Relaxed structures from a DFT study of OCHNCO adsorbed on Cu(111)

They can include metastable forms and reference structures, such as a clean host or a free molecule. Learned potentials proposed many of the starting structures, and made any amorphous part.

A slab (C2Cu64HNO2), relaxed in rev-vdW-DF2 with the first 32 atoms held:
70
Lattice="10.2041 0 0 -5.102 8.837 0 0 0 22.5" pbc="T T F"
Cu 1.276 0.736 6
Cu 3.826 0.736 6
Cu 6.378 0.736 6
Cu 8.929 0.736 6
Cu 0 2.946 6
Cu 2.551 2.946 6
Cu 5.102 2.946 6
Cu 7.653 2.946 6
Cu -1.276 5.155 6
Cu 1.275 5.155 6
Cu 3.826 5.155 6
Cu 6.378 5.155 6
Cu -2.551 7.364 6
Cu 0 7.364 6
Cu 2.551 7.364 6
Cu 5.102 7.364 6
Cu 0 0 8.083
Cu 2.551 0 8.083
Cu 5.102 0 8.083
Cu 7.653 0 8.083
Cu -1.276 2.209 8.083
Cu 1.275 2.209 8.083
Cu 3.826 2.209 8.083
Cu 6.378 2.209 8.083
Cu -2.551 4.418 8.083
Cu 0 4.418 8.083
Cu 2.551 4.418 8.083
Cu 5.102 4.418 8.083
Cu -3.827 6.628 8.083
Cu -1.276 6.628 8.083
Cu 1.276 6.628 8.083
Cu 3.826 6.628 8.083
Cu 2.53 1.489 10.15
Cu 1.246 3.697 10.136
Cu -0.027 5.906 10.131
Cu 2.52 5.907 10.135
Cu -3.854 8.123 10.148
Cu -1.296 8.117 10.14
Cu 3.789 8.121 10.139
Cu -0.035 1.489 10.151
Cu 5.093 1.49 10.169
Cu 7.605 1.491 10.164
Cu -1.32 3.693 10.16
Cu 3.816 3.688 10.161
Cu 6.348 3.719 10.159
Cu -2.596 5.903 10.179
Cu 5.091 5.903 10.177
Cu 1.243 8.124 10.152
Cu 1.241 0.777 12.212
Cu 3.793 0.75 12.202
Cu 8.891 0.756 12.202
Cu -0.028 2.97 12.2
Cu 2.51 2.97 12.202
Cu 5.046 2.995 12.209
Cu 7.64 3.009 12.199
Cu -1.286 5.193 12.19
Cu 1.239 5.167 12.205
Cu 3.768 5.189 12.188
Cu -0.05 7.347 12.195
Cu 2.53 7.35 12.196
Cu -2.575 7.432 12.197
Cu 5.055 7.431 12.197
Cu 6.343 0.626 12.304
Cu 6.346 5.282 12.328
N 6.352 2.809 13.813
C 6.347 1.42 14.121
O 6.339 4.993 14.419
C 6.348 3.793 14.756
O 6.334 0.945 15.229
H 6.351 3.499 15.82

A slab (C2Cu64HNO2), relaxed in rev-vdW-DF2 with the first 32 atoms held:
70
Lattice="10.2041 0 0 -5.102 8.837 0 0 0 22.5" pbc="T T F"
Cu 1.276 0.736 6
Cu 3.826 0.736 6
Cu 6.378 0.736 6
Cu 8.929 0.736 6
Cu 0 2.946 6
Cu 2.551 2.946 6
Cu 5.102 2.946 6
Cu 7.653 2.946 6
Cu -1.276 5.155 6
Cu 1.275 5.155 6
Cu 3.826 5.155 6
Cu 6.378 5.155 6
Cu -2.551 7.364 6
Cu 0 7.364 6
Cu 2.551 7.364 6
Cu 5.102 7.364 6
Cu 0 0 8.083
Cu 2.551 0 8.083
Cu 5.102 0 8.083
Cu 7.653 0 8.083
Cu -1.276 2.209 8.083
Cu 1.275 2.209 8.083
Cu 3.826 2.209 8.083
Cu 6.378 2.209 8.083
Cu -2.551 4.418 8.083
Cu 0 4.418 8.083
Cu 2.551 4.418 8.083
Cu 5.102 4.418 8.083
Cu -3.827 6.628 8.083
Cu -1.276 6.628 8.083
Cu 1.276 6.628 8.083
Cu 3.826 6.628 8.083
Cu -0.032 1.488 10.141
Cu 2.526 1.491 10.139
Cu 5.077 1.492 10.131
Cu 7.621 1.495 10.145
Cu -1.308 3.701 10.139
Cu 1.249 3.701 10.145
Cu -0.032 5.915 10.137
Cu 1.248 8.12 10.134
Cu 3.804 8.117 10.147
Cu 3.798 3.714 10.169
Cu 6.349 3.717 10.154
Cu -2.594 5.917 10.164
Cu 2.545 5.901 10.178
Cu 5.062 5.897 10.178
Cu -3.845 8.109 10.161
Cu -1.324 8.109 10.168
Cu 1.235 0.786 12.184
Cu 3.806 0.781 12.19
Cu 6.348 0.76 12.206
Cu 8.892 0.766 12.202
Cu 2.497 2.95 12.187
Cu 5.082 2.931 12.174
Cu -0.042 2.966 12.207
Cu 7.623 2.965 12.203
Cu -1.288 5.158 12.178
Cu 1.217 5.179 12.182
Cu -0.01 7.394 12.189
Cu 2.507 7.412 12.198
Cu 5.045 7.407 12.187
Cu 3.778 5.185 12.319
Cu 6.332 5.153 12.263
Cu -2.536 7.432 12.271
C 6.298 5.985 14.084
O 3.663 4.691 14.243
O -3.086 6.949 14.162
C 4.554 4.785 15.144
N 5.682 5.478 15.135
H 4.35 4.248 16.086

A slab (C2Cu64HNO2), relaxed in rev-vdW-DF2 with the first 32 atoms held:
70
Lattice="10.2041 0 0 -5.102 8.837 0 0 0 22.5" pbc="T T F"
Cu 1.276 0.736 6
Cu 3.826 0.736 6
Cu 6.378 0.736 6
Cu 8.929 0.736 6
Cu 0 2.946 6
Cu 2.551 2.946 6
Cu 5.102 2.946 6
Cu 7.653 2.946 6
Cu -1.276 5.155 6
Cu 1.275 5.155 6
Cu 3.826 5.155 6
Cu 6.378 5.155 6
Cu -2.551 7.364 6
Cu 0 7.364 6
Cu 2.551 7.364 6
Cu 5.102 7.364 6
Cu 0 0 8.083
Cu 2.551 0 8.083
Cu 5.102 0 8.083
Cu 7.653 0 8.083
Cu -1.276 2.209 8.083
Cu 1.275 2.209 8.083
Cu 3.826 2.209 8.083
Cu 6.378 2.209 8.083
Cu -2.551 4.418 8.083
Cu 0 4.418 8.083
Cu 2.551 4.418 8.083
Cu 5.102 4.418 8.083
Cu -3.827 6.628 8.083
Cu -1.276 6.628 8.083
Cu 1.276 6.628 8.083
Cu 3.826 6.628 8.083
Cu -0.029 1.492 10.142
Cu 2.521 1.498 10.15
Cu 5.077 1.495 10.147
Cu 7.624 1.484 10.135
Cu -1.304 3.694 10.121
Cu -2.594 5.906 10.145
Cu -0.017 5.903 10.147
Cu -3.863 8.122 10.138
Cu -1.297 8.112 10.144
Cu 1.254 8.114 10.143
Cu 3.794 8.103 10.143
Cu 1.247 3.725 10.176
Cu 3.796 3.704 10.155
Cu 6.35 3.728 10.188
Cu 2.508 5.898 10.183
Cu 5.094 5.897 10.202
Cu -1.349 5.159 12.086
Cu 8.895 0.747 12.203
Cu 1.24 0.761 12.211
Cu 3.795 0.761 12.206
Cu 6.343 0.751 12.21
Cu -0.022 2.932 12.182
Cu 7.61 2.912 12.166
Cu 2.521 2.965 12.217
Cu 5.06 2.956 12.211
Cu 3.798 5.17 12.221
Cu -2.601 7.429 12.157
Cu -0.013 7.409 12.183
Cu 2.526 7.39 12.217
Cu 5.062 7.397 12.213
Cu 1.255 5.18 12.425
Cu 6.348 5.173 12.434
N -1.04 5.185 13.975
C 0.328 5.214 14.245
O 6.954 5.194 14.482
C -2.054 5.2 14.861
O 0.871 5.25 15.322
H -1.818 5.22 15.939

A slab (C2Cu64HNO2), relaxed in rev-vdW-DF2 with the first 32 atoms held:
70
Lattice="10.2041 0 0 -5.102 8.837 0 0 0 22.5" pbc="T T F"
Cu 1.276 0.736 6
Cu 3.826 0.736 6
Cu 6.378 0.736 6
Cu 8.929 0.736 6
Cu 0 2.946 6
Cu 2.551 2.946 6
Cu 5.102 2.946 6
Cu 7.653 2.946 6
Cu -1.276 5.155 6
Cu 1.275 5.155 6
Cu 3.826 5.155 6
Cu 6.378 5.155 6
Cu -2.551 7.364 6
Cu 0 7.364 6
Cu 2.551 7.364 6
Cu 5.102 7.364 6
Cu 0 0 8.083
Cu 2.551 0 8.083
Cu 5.102 0 8.083
Cu 7.653 0 8.083
Cu -1.276 2.209 8.083
Cu 1.275 2.209 8.083
Cu 3.826 2.209 8.083
Cu 6.378 2.209 8.083
Cu -2.551 4.418 8.083
Cu 0 4.418 8.083
Cu 2.551 4.418 8.083
Cu 5.102 4.418 8.083
Cu -3.827 6.628 8.083
Cu -1.276 6.628 8.083
Cu 1.276 6.628 8.083
Cu 3.826 6.628 8.083
Cu 7.62 1.496 10.137
Cu -1.304 3.701 10.134
Cu 1.252 3.698 10.147
Cu -2.577 5.91 10.131
Cu -0.032 5.913 10.145
Cu 2.519 5.907 10.141
Cu 5.077 5.909 10.139
Cu 1.243 8.119 10.139
Cu 3.799 8.119 10.145
Cu -0.007 1.482 10.178
Cu 2.51 1.478 10.178
Cu 5.058 1.498 10.165
Cu 3.807 3.69 10.161
Cu 6.328 3.69 10.168
Cu -3.856 8.132 10.169
Cu -1.305 8.134 10.154
Cu 6.363 0.739 12.178
Cu 8.869 0.76 12.182
Cu -0.045 2.993 12.198
Cu 2.492 2.988 12.187
Cu 7.642 2.975 12.19
Cu -1.306 5.178 12.206
Cu 1.238 5.184 12.202
Cu 3.785 5.204 12.184
Cu 6.356 5.199 12.19
Cu -2.572 7.348 12.174
Cu -0.031 7.383 12.203
Cu 2.508 7.384 12.207
Cu 5.047 7.367 12.187
Cu 3.779 0.733 12.263
Cu 1.225 0.766 12.319
Cu 5.115 3.012 12.272
C 3.738 1.564 14.084
O 1.103 0.271 14.242
O 4.556 2.529 14.163
C 1.994 0.362 15.143
N 3.123 1.054 15.134
H -3.312 8.659 16.084

A slab (C2Cu64HNO2), relaxed in rev-vdW-DF2 with the first 32 atoms held:
70
Lattice="10.2041 0 0 -5.102 8.837 0 0 0 22.5" pbc="T T F"
Cu 1.276 0.736 6
Cu 3.826 0.736 6
Cu 6.378 0.736 6
Cu 8.929 0.736 6
Cu 0 2.946 6
Cu 2.551 2.946 6
Cu 5.102 2.946 6
Cu 7.653 2.946 6
Cu -1.276 5.155 6
Cu 1.275 5.155 6
Cu 3.826 5.155 6
Cu 6.378 5.155 6
Cu -2.551 7.364 6
Cu 0 7.364 6
Cu 2.551 7.364 6
Cu 5.102 7.364 6
Cu 0 0 8.083
Cu 2.551 0 8.083
Cu 5.102 0 8.083
Cu 7.653 0 8.083
Cu -1.276 2.209 8.083
Cu 1.275 2.209 8.083
Cu 3.826 2.209 8.083
Cu 6.378 2.209 8.083
Cu -2.551 4.418 8.083
Cu 0 4.418 8.083
Cu 2.551 4.418 8.083
Cu 5.102 4.418 8.083
Cu -3.827 6.628 8.083
Cu -1.276 6.628 8.083
Cu 1.276 6.628 8.083
Cu 3.826 6.628 8.083
Cu 5.075 1.492 10.134
Cu 7.63 1.49 10.146
Cu -1.307 3.698 10.141
Cu 1.251 3.7 10.139
Cu 3.801 3.701 10.131
Cu 6.346 3.705 10.145
Cu -2.583 5.91 10.139
Cu -0.027 5.91 10.145
Cu -1.308 8.124 10.137
Cu -0.018 1.481 10.161
Cu 2.502 1.481 10.168
Cu 2.522 5.923 10.169
Cu 5.073 5.926 10.154
Cu -3.869 8.126 10.164
Cu 1.269 8.11 10.178
Cu 3.786 8.106 10.178
Cu 3.816 0.766 12.19
Cu 6.334 0.784 12.198
Cu 8.87 0.779 12.186
Cu -0.041 2.995 12.184
Cu 2.53 2.99 12.19
Cu 5.073 2.969 12.206
Cu 7.616 2.976 12.202
Cu 3.807 5.14 12.173
Cu -1.318 5.175 12.207
Cu 1.221 5.159 12.187
Cu 6.348 5.174 12.203
Cu -2.564 7.367 12.179
Cu -0.058 7.388 12.182
Cu 1.29 0.804 12.271
Cu 2.502 7.394 12.319
Cu 5.057 7.363 12.263
C 5.02 8.194 14.085
O 0.734 0.324 14.163
O 2.391 6.888 14.241
C 3.282 6.984 15.142
N 4.405 7.684 15.134
H 3.082 6.44 16.081
